Relaxed point defects in SiB3N4 (R-3m)

Each is one defect in a periodic cell, named by the atoms that it adds and removes. Nearby atoms may have rearranged, and its site needn't be the most stable one. Unless it was free, the lattice is the bulk crystal's, which may come from another functional.

One interstitial N atom (B36N49Si12, charge +1, atomic moments summing to 1.3 μB), loosely relaxed in r2SCAN+rVV10:
97
Lattice="5.1635 -8.9434 0 -2.5817 -7.4528 6.7688 -7.7452 -1.4906 -6.7688" pbc="T T T"
Si -5.179 -5.96 -5.593
Si -2.58 -10.455 -5.538
N -5.157 -8.945 -5.005
N -2.571 -8.862 -4.984
B -3.854 -8.189 -4.986
N -3.792 -6.751 -5.033
N -5.152 -4.387 -4.971
N -3.935 -11.221 -4.889
N -6.512 -6.746 -4.909
B -6.431 -3.721 -4.894
N -6.367 -2.274 -4.932
N -7.736 -4.47 -4.849
N -2.559 -6.062 -2.213
N -1.175 -3.662 -2.182
N -3.941 -3.665 -2.133
B -3.843 -6.711 -2.023
B -1.275 -6.717 -2.01
B -5.156 -4.45 -1.989
B -3.87 -2.222 -1.964
B -1.255 -2.225 -1.978
N -1.201 -12.621 -1.857
B -2.552 -8.923 -1.856
N -3.779 -8.148 -1.877
B -6.446 -6.703 -1.872
B 1.319 -6.705 -1.868
N -5.141 -5.953 -1.912
N 0.016 -5.952 -1.912
N -2.562 -1.484 -1.887
B -6.426 -11.179 -1.768
B -3.859 -11.179 -1.787
B -1.255 -11.174 -1.842
N -5.143 -10.508 -1.791
N 0.024 -10.5 -1.825
N -2.556 -10.422 -1.766
B -7.731 -8.927 -1.779
B 2.598 -8.925 -1.844
N -6.511 -8.15 -1.838
N 1.376 -8.152 -1.84
N -1.336 -8.147 -1.838
N -7.725 -6.037 -1.796
N -5.146 -14.897 -1.681
B -5.145 -13.392 -1.741
N -6.367 -12.618 -1.718
N -3.923 -12.617 -1.738
N -8.948 -8.152 -1.704
B -9.008 -6.705 -1.75
Si -2.551 -4.472 -1.668
Si -2.537 -13.407 -1.177
Si -5.136 -8.915 -1.235
Si 0.021 -8.931 -1.185
N -2.547 -4.456 -0.001
Si -5.134 -8.919 1.141
Si -2.539 -13.409 1.166
Si 0.012 -8.945 1.174
N -2.566 -16.393 1.729
N -3.93 -14.203 1.722
B -5.152 -13.428 1.741
N -5.149 -11.923 1.681
B -6.451 -11.173 1.75
N -6.51 -9.725 1.705
N -3.784 -9.726 1.745
Si -2.572 -4.457 1.667
B -3.871 -15.642 1.766
B -1.27 -15.642 1.825
N -1.21 -14.2 1.85
N -2.564 -11.84 1.792
B -3.847 -11.174 1.761
N -1.344 -9.725 1.827
N 1.367 -9.729 1.831
B -7.728 -8.951 1.778
B -2.566 -8.951 1.834
N -5.148 -7.369 1.807
N 0.01 -7.376 1.818
B 1.288 -6.702 1.841
N 0.016 -11.925 1.903
B -1.285 -11.171 1.859
B 2.585 -8.954 1.854
N -2.569 -7.449 1.877
B -0.003 -13.428 1.997
B 1.307 -11.159 2.007
B 3.874 -11.166 2.03
B -3.875 -6.707 1.964
B -1.26 -6.712 1.961
B 0.025 -4.483 1.996
N -1.189 -5.27 2.143
N 2.588 -11.815 2.22
N -3.954 -5.27 2.16
B -2.546 -11.901 4.76
N -1.34 -11.131 4.914
B -1.282 -9.688 4.938
N 1.235 -15.604 5.017
B 1.298 -14.156 5.006
N 0.015 -13.489 4.974
N -2.566 -9.016 4.953
N 0.014 -8.938 5.037
Si -0.013 -11.921 5.603
Si -2.58 -7.468 5.625

One interstitial N atom (B36N49Si12, charge +3, atomic moments summing to 1.3 μB), loosely relaxed in r2SCAN+rVV10:
97
Lattice="5.1635 -8.9434 0 -2.5817 -7.4528 6.7688 -7.7452 -1.4906 -6.7688" pbc="T T T"
Si -5.175 -5.952 -5.633
N -5.149 -4.319 -5.386
N -3.784 -6.747 -5.167
N -6.515 -6.715 -4.996
N -5.149 -8.921 -4.937
B -3.857 -8.176 -4.923
N -7.761 -4.46 -4.929
N -2.576 -8.813 -4.66
B -6.377 -3.77 -4.655
N -3.948 -11.204 -4.647
N -6.35 -2.25 -4.604
Si -2.573 -10.405 -4.175
N -5.987 -4.24 -3.196
N -2.607 -10.416 -2.159
N -1.301 -12.614 -1.976
B -1.265 -11.132 -1.973
B -5.089 -4.585 -2.044
B -5.169 -13.439 -1.87
B -6.468 -11.19 -1.86
B -3.955 -11.228 -1.914
B -7.753 -8.955 -1.902
B 2.572 -8.959 -1.885
B -2.589 -8.871 -1.891
B -9.023 -6.728 -1.908
B -1.293 -2.262 -1.884
N -3.948 -12.655 -1.819
N -5.183 -10.524 -1.805
N -0.015 -10.528 -1.78
N -3.812 -8.184 -1.77
N -1.353 -8.17 -1.798
B -1.303 -6.717 -1.754
B 1.288 -6.745 -1.767
B -0.022 -4.477 -1.754
N -3.933 -3.714 -1.836
B -3.878 -2.276 -1.844
N -2.59 -1.512 -1.827
N -6.552 -8.194 -1.727
N 1.367 -8.182 -1.734
B -6.464 -6.759 -1.729
B -3.861 -6.741 -1.711
N -7.745 -6.071 -1.738
N -2.584 -6.064 -1.703
N 0.001 -5.977 -1.703
N -1.222 -3.69 -1.704
N -5.158 -6.039 -1.644
Si -2.606 -13.44 -1.142
Si -5.176 -8.965 -1.133
Si -0.004 -8.953 -1.126
Si -2.603 -4.471 -1.122
Si -2.538 -13.389 1.178
Si -5.163 -8.918 1.188
Si 0.009 -8.927 1.19
Si -2.592 -4.448 1.217
B -5.147 -13.407 1.635
N -5.149 -11.908 1.591
B -6.451 -11.149 1.594
N -3.939 -14.196 1.656
N -2.579 -16.376 1.85
N 0.008 -11.905 1.774
N -2.574 -11.824 1.796
N 2.589 -11.812 1.801
B -3.857 -11.167 1.755
B -1.29 -11.163 1.827
B 1.314 -11.149 1.814
N -6.525 -9.712 1.774
N -3.799 -9.717 1.803
N -1.343 -9.712 1.847
N 1.38 -9.706 1.784
N 0.019 -7.356 1.831
B 1.304 -6.68 1.826
N -1.221 -5.24 1.822
B -0.008 -4.442 1.82
B -3.868 -15.622 1.871
B -1.29 -15.626 1.865
N -1.218 -14.182 1.851
B -0.001 -13.404 1.851
B 3.873 -11.164 1.913
B -2.576 -9.008 1.929
B -7.734 -8.933 1.916
B 2.587 -8.934 1.912
N -5.166 -7.36 1.853
B -1.216 -6.653 1.929
N -3.937 -5.232 1.888
B -3.939 -6.651 1.953
N -2.576 -7.442 2.198
Si -2.586 -7.468 4.138
N -2.595 -9.054 4.647
N 1.205 -15.632 4.67
N -1.213 -6.675 4.652
B 1.29 -14.197 4.858
N 2.578 -13.439 4.903
N 1.36 -11.153 4.901
B -1.312 -9.699 4.854
N -0.018 -8.963 4.896
N 0.004 -13.542 4.995
N -1.387 -11.14 4.987
Si -0.004 -11.94 5.418

One interstitial N atom (B36N49Si12, charge -1), loosely relaxed in r2SCAN+rVV10:
97
Lattice="5.1635 -8.9434 0 -2.5817 -7.4528 6.7688 -7.7452 -1.4906 -6.7688" pbc="T T T"
Si -2.568 -10.457 -5.604
Si -5.14 -5.95 -5.624
N -5.135 -8.963 -5.039
N -2.555 -8.877 -4.993
B -3.836 -8.201 -4.993
N -6.488 -6.766 -4.989
N -3.775 -6.764 -5.029
N -7.72 -4.489 -4.97
N -6.364 -2.281 -4.964
N -3.912 -11.231 -4.932
N -5.151 -4.422 -4.933
B -6.403 -3.742 -4.916
B -3.829 -3.795 -4.636
N -3.664 -2.843 -3.578
B -3.879 -2.321 -2.171
N -0.029 -10.497 -1.968
N -1.232 -12.627 -1.888
B -3.889 -11.174 -1.86
B -1.278 -11.174 -1.907
N -5.173 -10.504 -1.867
B -5.169 -13.389 -1.834
N -3.947 -12.619 -1.831
B -6.45 -11.18 -1.85
N -2.598 -10.423 -1.803
B -7.755 -8.922 -1.827
B -2.585 -8.92 -1.825
B 2.588 -8.931 -1.812
N -6.533 -8.152 -1.828
N -3.811 -8.145 -1.81
N -1.364 -8.15 -1.781
N 1.355 -8.15 -1.823
B -9.031 -6.703 -1.808
B -6.473 -6.705 -1.796
B -3.867 -6.696 -1.753
B -1.313 -6.705 -1.766
B 1.293 -6.71 -1.815
N -7.753 -6.033 -1.791
B -0.023 -4.441 -1.8
N -1.244 -3.67 -1.754
B -1.298 -2.214 -1.811
N -2.561 -1.453 -1.756
N -5.179 -5.965 -1.681
N -2.589 -6.025 -1.707
N -0.01 -5.95 -1.736
B -5.161 -4.447 -1.694
N -3.992 -3.686 -1.453
Si -2.571 -13.385 -1.207
Si 0.011 -8.996 -1.23
Si -5.173 -8.946 -1.222
Si -2.571 -4.454 -1.036
Si -2.543 -13.41 1.132
Si 0.03 -8.977 1.119
Si -5.116 -8.942 1.122
Si -2.519 -4.487 1.276
N -2.563 -16.389 1.699
N -3.902 -14.219 1.731
B -5.124 -13.447 1.741
N -5.103 -11.98 1.7
N -3.774 -9.752 1.743
B -3.864 -15.645 1.757
B -1.244 -15.647 1.768
N -1.188 -14.207 1.764
B 0.036 -13.436 1.834
N -2.54 -11.863 1.814
N 0.033 -11.936 1.796
B -3.835 -11.209 1.788
B -1.268 -11.185 1.829
N -1.324 -9.739 1.803
N 1.385 -9.743 1.796
N -6.492 -9.638 1.848
B -2.553 -8.977 1.797
B 2.606 -8.975 1.812
B -7.765 -8.919 1.81
N -2.549 -7.467 1.771
N -5.122 -7.371 1.752
N 0.033 -7.399 1.757
B -3.847 -6.705 1.827
B 1.309 -6.72 1.779
N 2.613 -11.858 1.902
B 1.333 -11.186 1.85
B 3.891 -11.186 1.871
B -1.24 -6.726 1.85
N -3.903 -5.262 1.87
N -1.181 -5.282 1.943
B 0.039 -4.505 1.87
N -0.009 -13.483 4.948
N -1.37 -11.13 4.94
N 1.35 -11.132 4.936
B -1.311 -9.687 4.929
N -2.577 -9.01 4.935
N 1.226 -15.587 4.982
B 1.275 -14.153 4.952
N 2.578 -13.399 5.009
N -0.003 -8.935 4.988
N -1.229 -6.659 4.98
Si -0.01 -11.912 5.579
Si -2.591 -7.456 5.595

One interstitial N atom (B36N49Si12, charge -3), loosely relaxed in r2SCAN+rVV10:
97
Lattice="5.1635 -8.9434 0 -2.5817 -7.4528 6.7688 -7.7452 -1.4906 -6.7688" pbc="T T T"
Si -5.191 -5.91 -5.778
B -6.546 -3.529 -5.7
Si -2.604 -10.275 -5.619
N -5.193 -4.269 -5.444
N -3.966 -11.133 -4.999
N -5.195 -8.857 -5.006
N -3.856 -6.644 -4.998
N -6.424 -2.153 -4.993
B -3.898 -8.091 -4.907
N -2.625 -8.761 -4.805
B -6.379 -11.242 -1.903
B -7.65 -9.021 -1.87
B 0.073 -4.522 -1.917
N -1.159 -3.738 -1.883
B -5.105 -13.492 -1.845
N -3.879 -12.709 -1.814
B -3.821 -11.257 -1.786
B -1.215 -11.253 -1.75
B -2.52 -8.992 -1.77
B 2.653 -9.009 -1.813
N -6.428 -8.218 -1.768
N -1.297 -8.223 -1.795
B -8.963 -6.837 -1.766
B -1.238 -6.776 -1.798
B 1.37 -6.805 -1.824
N 0.063 -6.04 -1.788
B -5.1 -4.519 -1.754
N -3.879 -3.749 -1.787
B -3.827 -2.3 -1.807
N -2.527 -1.567 -1.842
N -1.161 -12.7 -1.725
N -5.082 -10.576 -1.746
N 0.058 -10.571 -1.698
N -2.516 -10.501 -1.703
N -3.736 -8.216 -1.725
N 1.413 -8.244 -1.721
B -6.398 -6.784 -1.74
B -3.789 -6.77 -1.731
N -7.684 -6.125 -1.708
N -2.512 -6.09 -1.729
N -5.094 -6.02 -1.677
Si -2.544 -13.48 -1.126
Si -5.096 -9.011 -1.08
Si 0.034 -8.99 -1.068
Si -2.486 -4.487 -1.148
Si -2.605 -13.352 1.223
Si -2.558 -4.412 1.212
Si -5.125 -8.903 1.294
Si -0.087 -8.887 1.284
B -6.54 -11.095 1.632
N -5.203 -11.849 1.712
N 1.201 -5.169 1.707
N -0.067 -2.923 1.669
N -2.61 -16.297 1.849
B -0.013 -13.356 1.821
B -5.209 -13.336 1.798
N -0.027 -11.858 1.761
N 2.544 -11.766 1.778
B 1.274 -11.1 1.814
B 3.844 -11.098 1.758
N 1.333 -9.655 1.81
N -6.559 -9.646 1.791
B -7.802 -8.882 1.824
B 2.561 -8.886 1.805
B 1.245 -6.611 1.8
N -3.955 -5.181 1.787
B -0.025 -4.375 1.793
B -3.921 -15.556 1.921
B -1.299 -15.579 1.882
N -3.978 -14.108 1.862
N -1.239 -14.13 1.855
N -2.614 -11.788 1.852
B -3.899 -11.101 1.901
B -1.332 -11.097 1.913
N -5.178 -7.309 1.881
N -0.031 -7.299 1.874
B -3.882 -6.633 1.94
N -1.242 -5.178 1.932
N -1.373 -9.676 2.002
B -1.32 -6.623 1.992
N -3.852 -9.683 2.06
N -2.605 -7.363 2.05
B -2.595 -8.911 2.544
N -2.578 -9.034 4.187
B -3.802 -9.751 4.669
N -1.307 -11.229 4.785
N 0.12 -9.004 4.806
N 0.075 -13.607 4.873
N 1.429 -11.221 4.861
N 1.307 -15.744 4.99
B 1.358 -14.304 4.956
N 2.647 -13.514 5.027
B -1.339 -9.701 5.019
N -1.144 -6.78 4.958
Si 0.034 -12.002 5.438
Si -2.45 -7.727 5.627
N -1.824 -9.217 6.368

One interstitial N atom (B36N49Si12, charge +2, atomic moments summing to 0.7 μB), loosely relaxed in r2SCAN+rVV10:
97
Lattice="5.1635 -8.9434 0 -2.5817 -7.4528 6.7688 -7.7452 -1.4906 -6.7688" pbc="T T T"
Si -5.161 -5.951 -5.717
N -5.133 -4.324 -5.295
N -3.79 -6.726 -5.066
N -6.497 -6.7 -4.967
N -5.141 -8.912 -4.906
B -3.854 -8.149 -4.859
N -7.753 -4.456 -4.919
N -3.939 -11.199 -4.634
N -2.572 -8.806 -4.607
B -6.365 -3.778 -4.611
N -6.342 -2.248 -4.555
Si -2.569 -10.403 -4.15
N -6.018 -4.249 -3.143
N -2.613 -10.423 -2.122
B -5.105 -4.59 -2.011
B -5.197 -13.439 -1.901
N -1.308 -12.615 -1.897
B -6.481 -11.216 -1.884
B -3.966 -11.236 -1.903
B -1.272 -11.137 -1.919
B -7.761 -8.968 -1.913
B 2.569 -8.963 -1.932
B -2.597 -8.879 -1.852
B -9.037 -6.732 -1.918
B -1.295 -2.269 -1.933
N -2.593 -1.516 -1.857
N -3.963 -12.662 -1.833
N -5.194 -10.534 -1.811
N -0.017 -10.53 -1.757
N -1.361 -8.174 -1.782
N 1.364 -8.185 -1.797
B -1.305 -6.719 -1.767
B 1.297 -6.739 -1.845
N -0.004 -5.982 -1.754
B -0.01 -4.477 -1.821
N -3.938 -3.719 -1.831
N -1.225 -3.697 -1.774
B -3.883 -2.281 -1.847
N -6.561 -8.202 -1.72
N -3.82 -8.194 -1.713
B -6.474 -6.766 -1.713
B -3.871 -6.749 -1.684
N -7.757 -6.079 -1.724
N -2.592 -6.071 -1.705
N -5.167 -6.048 -1.612
Si -2.643 -13.449 -1.125
Si -5.198 -8.987 -1.117
Si 0.012 -8.939 -1.142
Si -2.589 -4.47 -1.148
Si -2.556 -13.391 1.2
Si -5.176 -8.929 1.2
Si 0.032 -8.906 1.184
Si -2.568 -4.439 1.184
N -5.14 -11.901 1.645
N -3.937 -14.189 1.734
B -5.158 -13.404 1.72
N 0.018 -11.898 1.731
B -6.457 -11.153 1.673
N -1.208 -14.176 1.823
B 0.009 -13.396 1.811
N -2.563 -11.815 1.787
N 2.6 -11.805 1.775
B -3.852 -11.163 1.764
B -1.278 -11.156 1.797
B 1.324 -11.142 1.793
N -6.516 -9.704 1.849
N -3.79 -9.71 1.786
N -1.334 -9.704 1.797
N 1.392 -9.698 1.777
N -5.159 -7.355 1.828
N 0.029 -7.345 1.84
B 1.315 -6.653 1.85
N -3.927 -5.227 1.828
N -1.212 -5.233 1.816
B 0.016 -4.442 1.83
N -2.574 -16.37 1.881
B -3.865 -15.616 1.926
B -1.283 -15.62 1.859
B 3.886 -11.161 1.913
B -2.568 -9 1.893
B 2.597 -8.921 1.923
B -3.93 -6.645 1.912
B -1.207 -6.644 1.914
B -7.727 -8.93 1.969
N -2.569 -7.436 2.166
Si -2.587 -7.474 4.114
N 1.2 -15.636 4.62
N -2.597 -9.063 4.601
N -1.219 -6.681 4.638
B 1.266 -14.189 4.792
B -1.313 -9.727 4.805
N -0.006 -13.53 4.888
N 2.568 -13.445 4.871
N -1.377 -11.157 4.922
N 1.336 -11.168 4.862
N -0.025 -8.97 4.869
Si -0.013 -11.962 5.513

One interstitial N atom (B36N49Si12, charge +4, atomic moments summing to 0.7 μB), loosely relaxed in r2SCAN+rVV10:
97
Lattice="5.1635 -8.9434 0 -2.5817 -7.4528 6.7688 -7.7452 -1.4906 -6.7688" pbc="T T T"
Si -5.157 -5.956 -5.643
N -5.141 -4.324 -5.381
N -3.775 -6.754 -5.159
N -5.143 -8.926 -4.943
B -3.849 -8.183 -4.923
N -7.749 -4.466 -4.946
N -3.939 -11.209 -4.669
N -2.57 -8.815 -4.655
B -6.369 -3.77 -4.666
N -6.347 -2.257 -4.615
Si -2.567 -10.408 -4.175
N -5.979 -4.226 -3.184
N -2.612 -10.41 -2.158
N -1.313 -12.609 -1.967
B -1.277 -11.125 -1.962
B -5.108 -4.584 -2.021
B -5.175 -13.431 -1.896
B -6.475 -11.184 -1.883
B -3.963 -11.222 -1.928
B -7.759 -8.95 -1.903
B -2.598 -8.867 -1.884
B 2.564 -8.946 -1.884
B -9.028 -6.721 -1.923
N -3.958 -12.648 -1.84
N -5.191 -10.518 -1.832
N -0.024 -10.52 -1.771
N -1.36 -8.163 -1.788
B 1.286 -6.738 -1.76
N -7.752 -6.064 -1.753
N -3.956 -3.699 -1.778
B -3.888 -2.25 -1.812
B -1.295 -2.234 -1.834
N -2.597 -1.503 -1.803
N -6.559 -8.19 -1.714
N -3.821 -8.18 -1.739
N 1.361 -8.172 -1.73
B -6.477 -6.758 -1.722
B -3.884 -6.746 -1.676
B -1.297 -6.72 -1.722
N -2.591 -6.071 -1.654
N -0.006 -5.969 -1.675
B -0.01 -4.473 -1.698
N -5.169 -6.034 -1.628
N -1.212 -3.669 -1.614
Si -2.607 -4.47 -1.199
Si -2.628 -13.435 -1.147
Si -5.19 -8.976 -1.124
Si -0.01 -8.944 -1.121
Si -2.544 -13.393 1.167
Si -5.165 -8.941 1.192
Si 0.008 -8.932 1.194
Si -2.58 -4.464 1.308
B -5.14 -13.415 1.646
N -5.142 -11.916 1.614
B -6.444 -11.158 1.612
N -3.933 -14.201 1.67
N 0.015 -11.912 1.746
N 2.603 -11.799 1.706
N 1.24 -5.233 1.748
N -2.572 -16.383 1.848
B -1.287 -15.634 1.843
N -1.212 -14.19 1.814
B -0.01 -13.405 1.812
N -2.566 -11.832 1.803
B -3.849 -11.175 1.765
B -1.288 -11.169 1.826
B 1.308 -11.145 1.765
N -6.518 -9.723 1.81
N -3.795 -9.726 1.814
N 1.388 -9.711 1.763
N -5.16 -7.37 1.829
N 0.026 -7.363 1.835
B 1.314 -6.687 1.817
N -1.201 -5.252 1.792
N -3.943 -5.247 1.849
B 0.017 -4.445 1.794
B -3.861 -15.627 1.876
B 3.9 -11.154 1.865
N -1.338 -9.721 1.861
B -2.572 -9.02 1.934
B -7.727 -8.939 1.923
B 2.594 -8.936 1.897
B -3.934 -6.678 1.93
B -1.209 -6.676 1.924
N -2.572 -7.448 2.189
Si -2.59 -7.464 4.137
N -1.216 -6.666 4.638
N 1.194 -15.624 4.651
N -2.602 -9.046 4.672
B 1.283 -14.19 4.841
N 2.572 -13.433 4.869
N 1.354 -11.147 4.861
B -1.315 -9.691 4.874
N -0.024 -8.957 4.893
N -0.002 -13.535 4.985
N -1.389 -11.132 5.023
Si 0.007 -11.934 5.421

One interstitial N atom (B36N49Si12, charge -2, atomic moments summing to 0.5 μB), loosely relaxed in r2SCAN+rVV10:
97
Lattice="5.1635 -8.9434 0 -2.5817 -7.4528 6.7688 -7.7452 -1.4906 -6.7688" pbc="T T T"
Si -5.197 -5.918 -5.776
B -6.555 -3.535 -5.679
Si -2.592 -10.318 -5.471
N -5.205 -4.269 -5.467
N -5.206 -8.858 -5.017
N -3.863 -6.645 -4.99
N -2.631 -8.754 -4.857
B -3.918 -8.088 -4.927
N -6.408 -2.171 -4.942
B -6.374 -11.241 -1.895
B -7.633 -9.013 -1.853
B 0.078 -4.518 -1.892
N -1.157 -3.739 -1.877
B -5.098 -13.481 -1.836
N -3.873 -12.704 -1.821
B -3.818 -11.252 -1.796
B -1.211 -11.251 -1.764
N -5.08 -10.57 -1.757
B -2.512 -8.988 -1.795
N -8.881 -8.257 -1.789
N -6.421 -8.213 -1.765
N -3.728 -8.212 -1.758
N -1.289 -8.218 -1.83
B -3.782 -6.766 -1.755
B -1.228 -6.771 -1.814
B 1.382 -6.802 -1.802
N 0.077 -6.035 -1.782
B -5.096 -4.516 -1.768
N -3.874 -3.747 -1.797
B -3.827 -2.301 -1.804
N -2.522 -1.567 -1.82
N -5.089 -14.996 -1.71
N -1.157 -12.697 -1.742
N 0.062 -10.568 -1.706
N -2.513 -10.497 -1.725
B 2.655 -9.018 -1.736
N 1.428 -8.242 -1.686
B -8.954 -6.818 -1.747
B -6.391 -6.776 -1.742
N -7.678 -6.118 -1.698
N -2.504 -6.089 -1.75
N -5.088 -6.018 -1.692
Si -2.49 -4.494 -1.15
Si -2.535 -13.467 -1.125
Si -5.078 -9.003 -1.092
Si 0.026 -8.988 -1.081
Si -2.604 -13.348 1.214
Si -2.57 -4.422 1.201
Si -5.117 -8.901 1.276
Si -0.098 -8.886 1.276
B -6.545 -11.097 1.609
N -5.213 -11.853 1.701
B 3.828 -11.119 1.734
N 3.756 -9.655 1.728
N 1.194 -5.168 1.714
N -0.075 -2.926 1.657
N -2.609 -16.302 1.836
N -3.982 -14.113 1.837
B -0.018 -13.36 1.824
B -5.213 -13.339 1.79
N -0.036 -11.862 1.762
N 2.532 -11.774 1.765
B 1.262 -11.105 1.804
N 1.324 -9.658 1.793
N -6.559 -9.647 1.753
B -7.783 -8.877 1.824
B 2.539 -8.88 1.78
B 1.232 -6.611 1.802
N -3.96 -5.186 1.793
B -0.034 -4.382 1.793
B -3.913 -15.552 1.89
B -1.297 -15.577 1.879
N -1.244 -14.132 1.858
N -2.621 -11.792 1.862
B -3.908 -11.108 1.899
B -1.34 -11.101 1.908
N -5.182 -7.314 1.885
N -0.04 -7.3 1.878
B -3.89 -6.635 1.937
N -1.252 -5.179 1.933
N -1.381 -9.68 1.989
B -1.327 -6.624 1.99
N -3.86 -9.689 2.061
N -2.612 -7.368 2.051
B -2.6 -8.92 2.512
N -2.578 -9.047 4.169
B -3.815 -9.764 4.666
N 0.119 -8.997 4.833
N 0.092 -13.609 4.896
N -1.304 -11.212 4.851
N 1.43 -11.217 4.872
B 1.375 -14.292 5.027
B -1.322 -9.697 5.034
N 1.319 -15.743 5.147
Si 0.048 -12.003 5.468
Si -2.43 -7.781 5.455
N -1.859 -9.141 6.391

Si in place of one B atom (B35N48Si13, charge +1), loosely relaxed in r2SCAN+rVV10:
96
Lattice="5.1635 -8.9434 0 -2.5817 -7.4528 6.7688 -7.7452 -1.4906 -6.7688" pbc="T T T"
Si -5.169 -5.959 -5.623
Si -2.584 -10.408 -5.538
N -7.762 -4.463 -5.008
N -5.18 -4.394 -4.977
B -3.933 -8.193 -4.895
N -3.821 -6.745 -4.941
B -6.459 -3.719 -4.936
N -6.39 -2.266 -4.888
N -2.706 -8.931 -4.704
Si -1.281 -8.215 -4.207
N -1.344 -8.169 -2.325
B -1.286 -6.656 -1.97
N 0.003 -10.521 -1.872
B -2.619 -8.969 -1.947
N 1.364 -8.158 -1.888
B 1.325 -6.711 -1.882
B -5.154 -13.406 -1.833
N -3.928 -12.637 -1.8
B -6.431 -11.19 -1.833
B -3.881 -11.199 -1.831
B -1.269 -11.211 -1.82
N -5.149 -10.514 -1.82
N -2.566 -10.439 -1.806
B -7.731 -8.933 -1.821
B 2.595 -8.936 -1.833
N -6.501 -8.165 -1.803
B -9.008 -6.719 -1.829
B -6.45 -6.723 -1.806
B -3.849 -6.716 -1.782
N -2.557 -6.053 -1.772
N -7.726 -6.048 -1.81
N 0.011 -5.963 -1.843
B -5.15 -4.464 -1.762
B 0.011 -4.441 -1.849
N -3.928 -3.692 -1.78
N -1.216 -3.686 -1.82
B -3.869 -2.248 -1.832
B -1.267 -2.235 -1.798
N -2.575 -1.492 -1.77
N -1.216 -12.645 -1.711
N -3.775 -8.168 -1.746
N -5.14 -5.971 -1.721
Si -0.035 -8.921 -1.338
Si -2.598 -13.444 -1.134
Si -5.162 -8.962 -1.143
Si -2.559 -4.463 -1.143
Si -0.064 -8.902 1.049
Si -2.61 -13.438 1.229
Si -5.155 -8.956 1.202
Si -2.582 -4.468 1.197
N 1.329 -9.723 1.551
N -0.013 -11.927 1.693
B 1.279 -11.165 1.702
N -1.361 -9.723 1.734
N 3.77 -9.732 1.737
B 2.548 -8.955 1.682
N -2.576 -7.449 1.746
N -0.018 -7.364 1.733
N 2.541 -7.446 1.682
B 1.252 -6.691 1.747
B -0.009 -13.428 1.807
N -5.179 -11.915 1.752
N -2.579 -11.836 1.766
N 2.558 -11.835 1.792
B -6.476 -11.187 1.807
B -3.86 -11.172 1.815
B -1.304 -11.167 1.753
B 3.837 -11.168 1.785
N -6.504 -9.756 1.828
N -3.798 -9.731 1.829
B -2.581 -8.954 1.802
N -5.125 -7.385 1.824
B -3.866 -6.698 1.814
B -1.287 -6.69 1.809
N -3.948 -5.255 1.801
N -1.232 -5.247 1.847
N 1.209 -5.248 1.769
B -0.01 -4.475 1.82
B -1.219 -15.664 1.909
N -1.23 -14.217 1.853
B -5.198 -13.388 1.893
B -7.71 -9.006 1.917
N -2.476 -16.465 1.99
N -3.944 -14.079 2.063
B 1.291 -14.169 4.944
N 0.01 -13.491 4.931
N -1.348 -11.136 4.942
N 1.37 -11.142 4.929
N 1.229 -15.613 4.991
N 2.594 -13.42 5.003
B -1.293 -9.689 4.969
N -2.571 -9.014 5.034
N 0.014 -8.944 5.007
N -1.209 -6.672 4.952
Si 0.014 -11.923 5.571
Si -2.561 -7.427 5.633

Si in place of one B atom (B35N48Si13, charge -1), loosely relaxed in r2SCAN+rVV10:
96
Lattice="5.1635 -8.9434 0 -2.5817 -7.4528 6.7688 -7.7452 -1.4906 -6.7688" pbc="T T T"
Si -2.636 -10.506 -5.788
Si -5.219 -5.951 -5.603
N -2.749 -8.886 -5.4
B -3.982 -8.229 -5.154
N -3.883 -6.772 -4.991
B -6.503 -3.725 -4.956
N -6.445 -2.277 -5.002
N -5.225 -4.401 -4.925
Si -1.564 -8.41 -4.238
B -2.372 -8.837 -2.287
N -3.721 -8.102 -2.081
B -3.788 -11.152 -1.888
B -6.367 -11.149 -1.88
N -5.085 -10.483 -1.935
N -2.505 -10.408 -1.894
B -7.669 -8.898 -1.877
N -6.448 -8.126 -1.862
B -3.787 -6.682 -1.88
B -1.229 -2.217 -1.894
N -5.101 -14.874 -1.759
B -5.098 -13.368 -1.793
N -6.326 -12.596 -1.795
N -3.875 -12.604 -1.756
B -1.246 -11.161 -1.786
N 0.04 -10.466 -1.815
B 2.627 -8.891 -1.825
N -8.903 -8.135 -1.85
B -8.964 -6.688 -1.803
B -6.403 -6.679 -1.812
N -2.523 -5.986 -1.757
B 0.055 -4.418 -1.764
N -3.901 -3.642 -1.837
B -3.847 -2.198 -1.839
N -2.53 -1.454 -1.803
N 1.409 -8.127 -1.7
B 1.36 -6.679 -1.708
N -7.687 -6.015 -1.75
N -5.105 -5.927 -1.743
B -5.125 -4.426 -1.743
N -1.172 -3.647 -1.738
N -1.178 -12.608 -1.598
B -1.234 -6.662 -1.616
N 0.074 -5.903 -1.608
N -1.299 -8.067 -1.477
Si -5.013 -8.894 -1.345
Si -2.564 -4.421 -1.15
Si 0.055 -8.938 -1.053
Si -2.569 -13.416 -1.039
Si -5.154 -8.959 1.021
Si -0.013 -8.999 1.238
Si -2.643 -4.477 1.197
Si -2.692 -13.51 1.354
N -6.548 -9.769 1.583
N -5.227 -11.948 1.738
B -6.513 -11.192 1.735
N -3.848 -9.765 1.745
N 3.748 -9.763 1.681
N -2.631 -7.485 1.744
N 2.473 -7.486 1.66
N 1.161 -5.277 1.748
N -0.058 -3.002 1.747
N -0.054 -11.967 1.84
B -3.914 -11.205 1.804
B 3.802 -11.196 1.809
N -1.405 -9.769 1.815
B -7.754 -9.008 1.783
B -2.626 -8.993 1.787
B 2.528 -8.99 1.794
N -5.191 -7.422 1.75
N -0.069 -7.406 1.825
B -3.926 -6.739 1.788
B -1.34 -6.732 1.809
B 1.198 -6.725 1.776
N -3.997 -5.29 1.805
N -1.281 -5.285 1.795
B -0.059 -4.511 1.794
B -1.305 -15.717 1.913
N -1.282 -14.26 1.945
B -0.064 -13.475 1.882
B -5.249 -13.441 1.91
N -2.637 -11.884 1.852
N 2.529 -11.879 1.898
B -1.359 -11.215 1.854
B 1.248 -11.211 1.93
N -2.564 -16.496 1.959
N 1.314 -9.767 1.956
N -4.031 -14.16 2.16
N -2.527 -9.006 4.727
B -1.237 -9.667 4.82
N 1.276 -15.578 4.888
N -1.301 -11.104 4.918
N 0.064 -8.911 4.918
B 1.342 -14.133 4.95
N 0.064 -13.463 5.016
Si -2.53 -7.479 5.444
Si 0.046 -11.872 5.601
